Relaxed crystal structures

MgPdF6 (R-3), relaxed in PBE:
{"group": "R-3", "cell": {"a": 5.149, "c": 13.634}, "sites": [["Mg", "3a", 0, 0, 0], ["Pd", "3b", 0, 0, 0.5], ["F", "18f", 0.01, 0.3798, 0.2488]]}

MgZrF6 (Fm-3m), relaxed in PBE:
{"group": "Fm-3m", "cell": {"a": 8.068}, "sites": [["Mg", "4a", 0, 0, 0], ["Zr", "4b", 0.5, 0.5, 0.5], ["F", "24e", 0.2491, 0, 0]]}

MgSnF6 (R-3), relaxed in PBE:
{"group": "R-3", "cell": {"a": 5.468, "c": 13.858}, "sites": [["Mg", "3a", 0, 0, 0], ["Sn", "3b", 0, 0, 0.5], ["F", "18f", 0.0016, 0.4219, 0.2496]]}

MgBeF4 (I-4), relaxed in PBE:
{"group": "I-4", "cell": {"a": 5.55, "c": 7.917}, "sites": [["Mg", "2a", 0, 0, 0], ["Be", "2c", 0, 0.5, 0.25], ["F", "8g", 0.0431, 0.274, 0.1364]]}

MgBe2F6 (I-42m), relaxed in PBE:
{"group": "I-42m", "cell": {"a": 9.125, "c": 9.516}, "sites": [["Mg", "4d", 0, 0.5, 0.25], ["Be", "8g", 0.2373, 0, 0.5], ["F", "8i", 0.1388, 0.1388, 0.522], ["F", "16j", 0.3355, 0.0209, 0.3677]]}

EuMgF4 (Cmc21), relaxed in PBE:
{"group": "Cmc2_1", "cell": {"a": 3.978, "b": 14.771, "c": 5.729}, "sites": [["Eu", "4a", 0.5, 0.3413, 0.46], ["Mg", "4a", 0, 0.4169, -0.0943], ["F", "4a", 0, 0.2984, 0.7178], ["F", "4a", 0, 0.3411, 0.1912], ["F", "4a", 0, 0.4654, 0.5691], ["F", "4a", 0.5, 0.415, -0.1197]]}

MgSnF4 (P3m1), relaxed in PBE:
{"group": "P3m1", "cell": {"a": 6.339, "c": 3.929}, "sites": [["Mg", "1a", 0, 0, 0], ["Sn", "1b", "1/3", "2/3", 0.3322], ["F", "1a", 0, 0, 0.501], ["F", "3d", 0.1797, 0.8203, 0.0004]]}

Mg2BeTeF4 (I-42d), relaxed in PBE:
{"group": "I-42d", "cell": {"a": 7.095, "c": 14.352}, "sites": [["Te", "4a", 0, 0, 0], ["Be", "4b", 0, 0, 0.5], ["Mg", "8d", 0.1812, 0.25, 0.125], ["F", "16e", 0.3361, 0.423, 0.0614]]}

Mg2Be3F10 (Pmm2), relaxed in PBE:
{"group": "Pmm2", "cell": {"a": 7.767, "b": 6.989, "c": 6.66}, "sites": [["Be", "1a", 0, 0, 0], ["Mg", "2e", 0.2591, 0, 0.3962], ["Be", "2g", 0, 0.279, 0.6509], ["F", "2e", 0.164, 0, 0.1354], ["F", "2g", 0, 0.184, 0.8652], ["F", "4i", 0.1637, 0.2118, 0.5339], ["F", "1c", 0.5, 0, 0.3928], ["F", "1b", 0, 0.5, 0.6768]]}

AgMgF3 (Pm-3m), relaxed in PBE:
{"group": "Pm-3m", "cell": {"a": 3.988}, "sites": [["Ag", "1b", 0.5, 0.5, 0.5], ["Mg", "1a", 0, 0, 0], ["F", "3d", 0.5, 0, 0]]}
